Relaxed point defects in Ba3Al2Sn2 (Immm)

Each is one defect in a periodic cell, named by the atoms that it adds and removes. Nearby atoms may have rearranged, and its site needn't be the most stable one. Unless it was free, the lattice is the bulk crystal's, which may come from another functional.

One Ba vacancy (Al16Ba23Sn16), relaxed in PBEsol:
55
Lattice="0 0 -20.5361 0 -10.3055 20.5361 -9.1333 -15.4582 20.5361" pbc="T T T"
Al -0.004 -5.153 -9.006
Sn -2.271 -5.153 -7.456
Ba -2.282 -5.153 -3.746
Al -2.283 -7.729 -1.289
Al -6.85 -12.898 -1.235
Ba -4.552 -10.305 -0.025
Ba -0.015 -5.153 -0.025
Ba -9.096 -15.458 0.079
Al -6.85 -12.856 1.332
Al -2.283 -7.729 1.252
Sn -4.538 -12.772 2.77
Sn -4.538 -7.839 2.77
Sn -0.029 -7.619 2.77
Sn -0.029 -2.686 2.77
Ba -2.183 -10.305 3.747
Ba -2.384 -5.153 3.747
Ba -9.076 -17.965 6.44
Ba -4.624 -12.951 6.44
Sn -2.295 -10.305 7.451
Sn -2.272 -5.153 7.451
Sn -6.85 -15.458 7.562
Al -4.546 -15.458 9.018
Al -4.564 -10.305 8.97
Al -0.021 -10.305 9.018
Al -0.003 -5.153 8.97
Ba -6.85 -18.038 10.272
Ba -6.85 -12.878 10.272
Ba -2.283 -12.882 10.254
Ba -2.283 -7.729 10.254
Al -4.562 -10.305 11.53
Al -4.549 -15.458 11.56
Al -0.018 -10.305 11.56
Sn -6.85 -20.611 13.055
Sn -6.85 -15.458 13.061
Sn -2.296 -10.305 13.08
Ba -9.131 -18.036 14.025
Ba -4.569 -18.036 14.025
Ba -4.569 -12.88 14.025
Ba -6.85 -20.611 16.819
Ba -6.85 -15.458 16.791
Ba -2.285 -10.305 16.79
Sn -9.125 -23.197 17.751
Sn -9.125 -18.025 17.751
Sn -4.575 -18.025 17.751
Sn -4.575 -12.892 17.751
Al -2.283 -12.882 19.247
Al -6.85 -18.018 19.301
Ba -4.604 -15.458 20.615
Al -2.283 -12.882 21.788
Al -6.85 -18.06 21.869
Ba -6.85 -20.611 24.309
Ba -9.076 -23.256 26.976
Ba -4.624 -17.965 26.976
Sn -6.85 -20.611 27.995
Ba -9.131 -23.186 34.561

One Al vacancy (Al15Ba24Sn16), relaxed in PBEsol:
55
Lattice="0 0 -20.5361 0 -10.3055 20.5361 -9.1333 -15.4582 20.5361" pbc="T T T"
Ba 0 0 -20.517
Ba 0 -2.45 -13.935
Al 0 -5.153 -9.016
Al 0 0 -8.957
Sn -2.281 -5.153 -7.489
Ba -4.567 -7.729 -6.515
Ba 0 -2.597 -6.536
Ba -2.291 -5.153 -3.756
Sn -4.567 -7.729 -2.784
Sn 0 -7.728 -2.806
Sn 0 -2.577 -2.806
Al -6.859 -12.884 -1.27
Al -2.275 -7.731 -1.27
Ba -4.567 -10.305 0.006
Ba 0 -5.153 0.009
Al -6.859 -12.881 1.283
Al -2.274 -7.728 1.283
Sn -4.567 -12.882 2.785
Sn -4.567 -7.729 2.785
Sn 0 -7.73 2.83
Sn 0 -2.576 2.83
Ba -6.829 -15.458 3.779
Ba -2.305 -10.305 3.779
Ba -2.278 -5.153 3.784
Ba -4.567 -12.882 6.495
Ba -4.567 -7.729 6.495
Ba 0 -7.855 6.601
Sn -6.763 -15.458 7.477
Sn -2.37 -10.305 7.477
Sn -2.242 -5.153 7.472
Al -4.524 -15.458 8.966
Al -4.609 -10.305 8.966
Al 0 -5.153 8.988
Ba -6.874 -17.97 10.237
Ba -6.874 -12.947 10.237
Ba -2.26 -12.817 10.237
Ba -2.26 -7.794 10.237
Al -4.551 -15.458 11.529
Al -4.583 -10.305 11.529
Sn -6.852 -20.611 13.047
Sn -6.817 -15.458 13.07
Sn -2.317 -10.305 13.07
Ba -4.567 -12.882 14.022
Ba 0 -7.708 14
Ba -6.842 -20.611 16.78
Ba -6.852 -15.458 16.778
Ba -2.281 -10.305 16.778
Sn -4.567 -12.882 17.752
Al -6.859 -18.033 19.266
Al -2.275 -12.88 19.266
Ba -4.566 -15.458 20.542
Al -6.859 -18.036 21.819
Al -2.274 -12.883 21.819
Ba -6.855 -20.611 24.321
Sn -6.891 -20.611 28.008

One Sn vacancy (Al16Ba24Sn15), relaxed in PBEsol:
55
Lattice="0 0 -20.5361 0 -10.3055 20.5361 -9.1333 -15.4582 20.5361" pbc="T T T"
Ba -0.028 -2.577 -14.005
Al -0.001 -5.153 -9.009
Sn -2.274 -5.153 -7.468
Ba -2.283 -5.153 -3.754
Sn -4.568 -7.73 -2.792
Al -6.85 -12.882 -1.27
Al -2.283 -7.729 -1.265
Ba -4.572 -10.305 0.014
Ba -0.002 -10.305 0.006
Al -6.85 -12.9 1.284
Al -2.283 -7.729 1.291
Sn -4.568 -12.896 2.821
Ba -6.85 -15.458 3.696
Ba -2.305 -10.305 3.764
Ba -2.261 -5.153 3.764
Ba -4.538 -12.881 6.531
Ba -4.538 -7.73 6.531
Ba -0.028 -7.728 6.531
Sn -2.306 -10.305 7.449
Sn -2.26 -5.153 7.449
Al -9.09 -15.458 8.939
Al -4.61 -15.458 8.939
Al -4.577 -10.305 8.975
Ba -2.283 -12.882 10.238
Ba -2.283 -7.729 10.238
Ba -6.85 -18.016 10.252
Ba -6.85 -12.9 10.252
Al -4.562 -15.458 11.521
Al -4.566 -10.305 11.527
Al -0.004 -10.305 11.521
Sn -6.85 -20.611 13.04
Sn -6.85 -15.458 13.059
Sn -2.292 -10.305 13.068
Ba -9.131 -18.032 14.014
Ba -4.569 -18.032 14.014
Ba -4.569 -12.885 14.014
Ba -6.85 -20.611 16.77
Ba -6.85 -15.458 16.774
Ba -2.284 -10.305 16.782
Sn -9.132 -23.186 17.744
Sn -9.132 -18.035 17.744
Sn -4.568 -12.881 17.744
Al -6.85 -18.034 19.266
Al -2.283 -12.882 19.271
Ba -4.565 -15.458 20.542
Ba -9.128 -20.611 20.55
Al -6.85 -18.017 21.82
Al -2.283 -12.882 21.827
Sn -9.132 -23.202 23.357
Sn -9.132 -18.02 23.357
Sn -4.568 -18.02 23.357
Ba -6.85 -20.611 24.303
Sn -6.85 -20.611 27.984
Al -9.123 -20.611 29.511
Ba -9.131 -23.19 34.55
